Relaxed structures from a DFT study of Si on Pd's site paired with one Pd vacancy in PdSi (Pnma)

They can include metastable forms and reference structures, such as a clean host or a free molecule. Learned potentials proposed many of the starting structures, and made any amorphous part.

A periodic cell (Pd46Si49), relaxed in r2SCAN:
95
Lattice="0 -10.3501 6.1305 0 10.3501 6.1305 -11.1664 0 -6.1305" pbc="T T T"
Pd -11.144 0.87 -4.996
Si -10.169 -2.586 -2.657
Si -10.196 0.846 -2.663
Si -10.17 4.321 -2.656
Pd -8.377 -4.285 -1.92
Pd -8.391 -0.873 -1.922
Pd -8.4 2.567 -1.929
Pd -5.603 -0.909 -1.152
Pd -5.616 2.518 -1.174
Pd -11.147 6.041 -1.215
Si -7.406 -6.014 -0.471
Si -7.392 0.831 -0.459
Si -1.829 0.87 -0.46
Si -7.299 -2.587 -0.401
Si -7.398 4.232 -0.449
Si -9.358 -7.748 0.405
Si -9.343 -4.322 0.406
Si -9.359 -0.854 0.395
Si -3.782 -0.859 0.436
Si -9.36 2.587 0.418
Si -3.785 2.568 0.417
Si -9.315 6.043 0.385
Pd -11.16 -6.017 1.134
Pd -5.563 -5.945 1.113
Pd -11.151 -2.596 1.145
Pd -11.156 0.858 1.132
Pd -11.138 4.322 1.134
Pd -11.155 7.763 1.142
Pd -5.571 0.787 1.169
Pd -5.565 4.252 1.151
Pd -8.347 -2.575 1.838
Pd -2.8 -2.592 1.816
Pd -8.358 -9.474 1.853
Pd -8.346 -6.055 1.88
Pd -8.369 0.868 1.863
Pd -2.767 0.867 1.88
Pd -8.338 4.327 1.868
Pd -2.789 4.317 1.852
Pd -8.34 7.753 1.861
Si -6.528 -4.116 2.364
Si -6.522 -0.979 2.547
Si -6.544 -7.731 2.593
Si -0.977 -4.31 2.6
Si -0.976 -0.866 2.598
Si -6.553 2.538 2.614
Si -0.98 2.605 2.59
Si -6.535 6.044 2.586
Si -6.552 9.541 2.642
Si -4.762 -2.494 3.173
Si -4.669 -6.119 3.437
Si -4.608 -9.504 3.48
Si -10.183 -2.582 3.478
Si -10.199 0.874 3.471
Si -4.606 0.877 3.504
Si -10.178 4.326 3.47
Si -4.624 4.32 3.469
Si -4.596 7.779 3.493
Pd -2.821 -7.731 4.219
Pd -8.213 -4.301 4.235
Pd -2.824 -4.293 4.224
Pd -8.381 -0.856 4.182
Pd -2.839 -0.902 4.191
Pd -8.39 2.587 4.205
Pd -2.811 2.596 4.206
Pd -2.814 6.032 4.202
Pd -2.818 9.499 4.206
Si -5.511 -4.265 4.683
Pd -0.029 -7.748 4.926
Pd -0.016 -4.304 4.925
Pd -0.035 -0.874 4.928
Pd -0.018 2.59 4.922
Pd -5.593 6.086 4.93
Pd -5.614 -0.834 4.954
Pd -5.604 2.626 4.952
Si -1.828 0.845 5.642
Si -7.382 0.862 5.644
Si -1.812 7.765 5.643
Si -1.835 -6.005 5.655
Si -1.83 -2.595 5.657
Si -7.371 -2.51 5.687
Si -1.817 4.321 5.669
Si -3.869 -4.309 6.531
Si -9.353 -0.856 6.541
Si -3.769 -0.851 6.529
Si -3.774 2.603 6.534
Si -3.769 6.036 6.546
Pd -5.559 -2.496 7.334
Pd -5.572 0.886 7.281
Pd -2.777 -2.596 7.985
Pd -2.777 0.89 7.989
Pd -2.777 4.299 8.007
Si -0.983 -4.315 8.732
Si -0.998 -0.862 8.718
Si -0.973 2.597 8.728
Pd -0.011 -0.857 11.055
